Relaxed point defects in Y2Mo3O12 (Pbcn)

Each is one defect in a periodic cell, named by the atoms that it adds and removes. Nearby atoms may have rearranged, and its site needn't be the most stable one. Unless it was free, the lattice is the bulk crystal's, which may come from another functional.

N in place of one O atom (Mo12NO47Y8, charge +1), loosely relaxed in r2SCAN:
68
Lattice="0 10.0194 0 0 0 10.1281 13.9813 0 0" pbc="T T T"
O 10.342 8.229 0.089
O 10.57 3.194 0.177
Y 5.403 7.532 0.305
Y 1.553 2.527 0.393
O 13.374 3.128 0.651
O 7.535 8.177 0.716
O 11.956 5.61 0.849
O 8.973 0.611 0.931
Mo 11.867 3.872 1.145
Mo 9.083 8.885 1.146
O 7.769 3.68 1.448
O 13.19 8.531 1.404
O 1.14 0.633 1.548
O 5.821 5.787 1.678
O 4.818 8.671 2.176
O 1.762 3.516 2.448
Mo 0.076 9.622 2.476
Mo 6.925 4.746 2.57
O 9.465 8.499 2.829
O 11.592 3.52 2.864
O 12.876 0.627 3.331
O 8.102 5.753 3.421
O 1.048 8.739 3.642
O 5.998 3.783 3.72
Mo 5.141 9.02 3.867
O 5.044 0.735 4.139
Mo 1.718 4.094 4.123
O 1.951 5.819 4.219
O 6.733 8.398 4.283
Y 12.161 2.23 4.603
Y 8.741 7.472 4.713
N 0.008 3.742 4.79
O 3.929 8.229 4.893
O 3.025 3.276 5.018
O 10.871 6.518 5.225
O 10.132 1.995 5.369
Y 5.162 2.584 5.421
Y 1.895 7.722 5.459
O 12.968 4.29 5.628
O 13.595 7.143 5.627
O 7.288 1.696 5.814
O 9.038 9.389 5.872
Mo 12.332 6.06 6.06
Mo 8.871 1.088 6.254
O 13.023 1.21 6.393
O 7.957 6.283 6.436
O 5.852 4.306 6.707
O 1.262 9.413 6.761
O 2.238 6.412 7.25
O 4.572 1.46 7.286
Mo 13.958 0.292 7.582
Mo 7.034 5.287 7.572
O 12.042 6.196 7.774
O 9.105 1.319 7.979
O 8.125 4.213 8.445
O 12.886 9.167 8.39
O 6.194 6.331 8.714
O 0.698 1.38 8.753
Mo 4.869 1.1 8.987
Mo 2.038 6.088 8.983
O 4.979 9.376 9.222
O 1.976 4.354 9.3
O 6.396 1.823 9.471
O 0.517 6.797 9.493
Y 8.51 2.467 9.847
Y 12.368 7.444 9.76
O 3.35 6.806 9.905
O 3.574 1.77 9.982

N in place of one O atom (Mo12NO47Y8, charge +3, atomic moments summing to 1.6 μB), loosely relaxed in r2SCAN:
68
Lattice="0 10.0194 0 0 0 10.1281 13.9813 0 0" pbc="T T T"
O 10.232 8.09 0.239
Y 1.686 2.544 0.324
O 10.864 3.225 0.274
Y 5.402 7.232 0.471
O 7.361 8.237 0.641
O 13.685 3.328 0.922
O 9.021 0.543 1.013
O 12.12 5.727 0.972
Mo 8.952 8.808 1.192
Mo 12.099 4.004 1.289
O 13.176 8.851 1.371
O 7.901 3.435 1.503
O 5.843 5.414 1.552
O 1.293 0.816 1.683
O 2.558 3.512 2.32
O 4.638 8.225 2.269
Mo 0.091 9.837 2.515
Mo 6.989 4.499 2.551
O 9.156 8.396 2.894
O 11.724 3.709 2.982
O 8.073 5.609 3.344
O 12.943 0.863 3.366
O 0.918 8.8 3.678
O 6.057 3.592 3.776
Mo 1.999 3.974 3.892
Mo 4.925 8.651 3.955
O 4.995 0.415 4.1
O 1.967 5.694 4.052
O 0.439 3.343 4.228
O 6.449 7.97 4.473
Y 12.29 2.464 4.78
Y 8.611 7.328 4.759
O 3.657 8.022 4.97
Y 5.542 2.096 5.245
O 10.334 1.541 5.34
N 3.161 3.209 5.41
Y 1.488 7.554 5.411
O 10.547 6.622 5.451
O 13.426 6.72 5.66
O 7.537 1.771 5.923
O 8.837 9.203 6.024
O 12.028 4.243 6.099
Mo 9.047 0.9 6.337
O 7.648 5.777 6.288
Mo 11.96 5.99 6.309
O 13.26 1.34 6.446
O 2.716 3.174 6.543
O 1.145 9.22 6.831
O 4.876 1.098 7.249
O 2.15 6.281 7.165
O 5.664 3.72 7.444
Mo 0.041 0.309 7.651
Mo 7.048 5.036 7.727
O 9.376 1.208 8.038
O 11.83 6.39 8.015
Mo 5.22 2.21 8.55
O 12.807 9.38 8.493
O 8.303 4.182 8.554
O 0.952 1.322 8.786
O 6.383 6.246 8.766
Mo 2.035 6.201 8.92
O 6.663 1.784 9.386
O 2.001 4.513 9.412
O 0.563 6.993 9.443
O 3.474 6.996 9.631
O 3.896 2.321 9.661
Y 12.384 7.589 9.842
Y 8.946 2.354 9.93

N in place of one O atom (Mo12NO47Y8, atomic moments summing to 0.7 μB), relaxed in r2SCAN:
68
Lattice="0 10.0194 0 0 0 10.1281 13.9813 0 0" pbc="T T T"
O 10.304 8.239 0.199
Y 1.654 2.529 0.282
O 10.66 3.22 0.255
Y 5.35 7.486 0.326
O 13.505 3.226 0.645
O 7.474 8.183 0.705
O 8.907 0.637 0.919
O 12.044 5.68 0.882
Mo 11.988 3.942 1.164
Mo 9.002 8.914 1.176
O 7.789 3.677 1.397
O 13.163 8.755 1.36
O 1.146 0.826 1.674
O 5.808 5.747 1.699
O 2.263 3.757 2.05
O 4.735 8.611 2.176
Mo 6.961 4.722 2.548
Mo 13.978 9.807 2.514
O 11.769 3.645 2.889
O 9.298 8.587 2.882
O 12.784 0.795 3.331
O 8.136 5.745 3.368
O 6.105 3.734 3.735
O 0.856 8.833 3.701
Mo 1.94 4.012 3.774
Mo 5.01 8.926 3.89
O 1.846 5.761 4.079
O 5.079 0.643 4.17
O 0.507 3.168 4.358
O 6.546 8.215 4.372
Y 12.332 2.502 4.739
N 3.335 3.317 4.727
Y 8.649 7.479 4.736
O 3.709 8.219 4.845
O 10.294 1.8 5.287
O 10.687 6.753 5.256
Y 5.394 2.468 5.432
Y 1.643 7.548 5.359
O 7.485 1.733 5.831
O 13.501 6.869 5.801
O 12.104 4.356 5.976
O 9.012 9.327 5.975
Mo 11.987 6.096 6.248
Mo 9.04 1.045 6.272
O 13.139 1.264 6.405
O 7.86 6.241 6.429
O 5.87 4.192 6.809
O 1.188 9.271 6.75
O 4.629 1.364 7.239
O 2.307 6.436 7.204
Mo 0.014 0.264 7.577
Mo 7.029 5.241 7.618
O 9.333 1.365 7.981
O 11.668 6.411 7.952
O 12.838 9.259 8.425
O 8.204 4.234 8.461
O 0.861 1.293 8.725
O 6.181 6.265 8.771
Mo 4.975 1.067 8.944
Mo 2.019 6.093 8.906
O 1.965 4.347 9.136
O 5.061 9.352 9.237
O 6.522 1.801 9.346
O 0.476 6.795 9.381
Y 8.632 2.489 9.818
Y 12.356 7.533 9.789
O 3.707 1.777 9.941
O 3.309 6.792 9.888

N in place of one O atom (Mo12NO47Y8, charge +2, atomic moments summing to 0.7 μB), loosely relaxed in r2SCAN:
68
Lattice="0 10.0194 0 0 0 10.1281 13.9813 0 0" pbc="T T T"
Y 1.368 2.498 0.157
O 10.296 8.271 0.219
Y 5.331 7.558 0.266
O 10.416 3.332 0.432
O 13.298 3.215 0.626
O 7.47 8.165 0.627
O 11.947 5.716 0.902
O 8.859 0.602 1.09
Mo 11.839 3.996 1.23
Mo 8.972 8.862 1.215
O 13.121 8.842 1.317
O 5.974 5.79 1.602
O 1.082 0.901 1.707
O 7.507 3.433 1.823
O 3.696 4.003 1.752
N 2.415 3.787 2.057
O 4.823 8.561 2.237
Mo 13.949 9.821 2.518
Mo 6.729 4.708 2.708
O 9.214 8.39 2.903
O 11.728 3.698 2.972
O 12.781 0.805 3.403
O 7.92 5.564 3.628
O 0.859 8.778 3.626
Mo 3.358 4.273 3.699
O 5.331 4.106 3.864
Mo 5.073 8.997 3.924
O 5.162 0.744 4.11
O 2.72 5.803 4.175
O 6.565 8.241 4.479
Y 11.955 2.373 4.752
O 3.096 3.012 4.848
Y 8.673 7.425 4.855
O 3.731 8.407 4.894
O 10.746 6.683 5.256
Y 1.691 7.589 5.352
O 10.022 1.769 5.481
O 13.632 6.657 5.543
Y 5.248 2.346 5.638
O 12.156 4.239 5.912
O 7.24 1.52 6.039
Mo 12.11 5.994 6.144
O 8.935 9.22 6.175
O 13.057 1.269 6.306
Mo 8.835 0.925 6.492
O 7.953 6.15 6.554
O 1.077 9.236 6.668
O 5.884 4.162 6.751
O 2.259 6.48 7.24
O 4.411 1.448 7.395
Mo 13.866 0.228 7.476
Mo 6.978 5.211 7.677
O 11.934 6.361 7.853
O 9.089 1.268 8.195
O 12.686 9.241 8.292
O 0.73 1.228 8.654
O 8.008 4.208 8.695
O 6.047 6.306 8.684
Mo 1.976 6.145 8.95
Mo 4.781 1.142 9.104
O 1.82 4.402 9.208
O 4.912 9.426 9.325
O 6.304 1.901 9.546
O 0.495 6.937 9.458
Y 12.324 7.548 9.764
O 3.304 6.768 9.935
Y 8.451 2.442 10.028
O 3.48 1.781 10.086
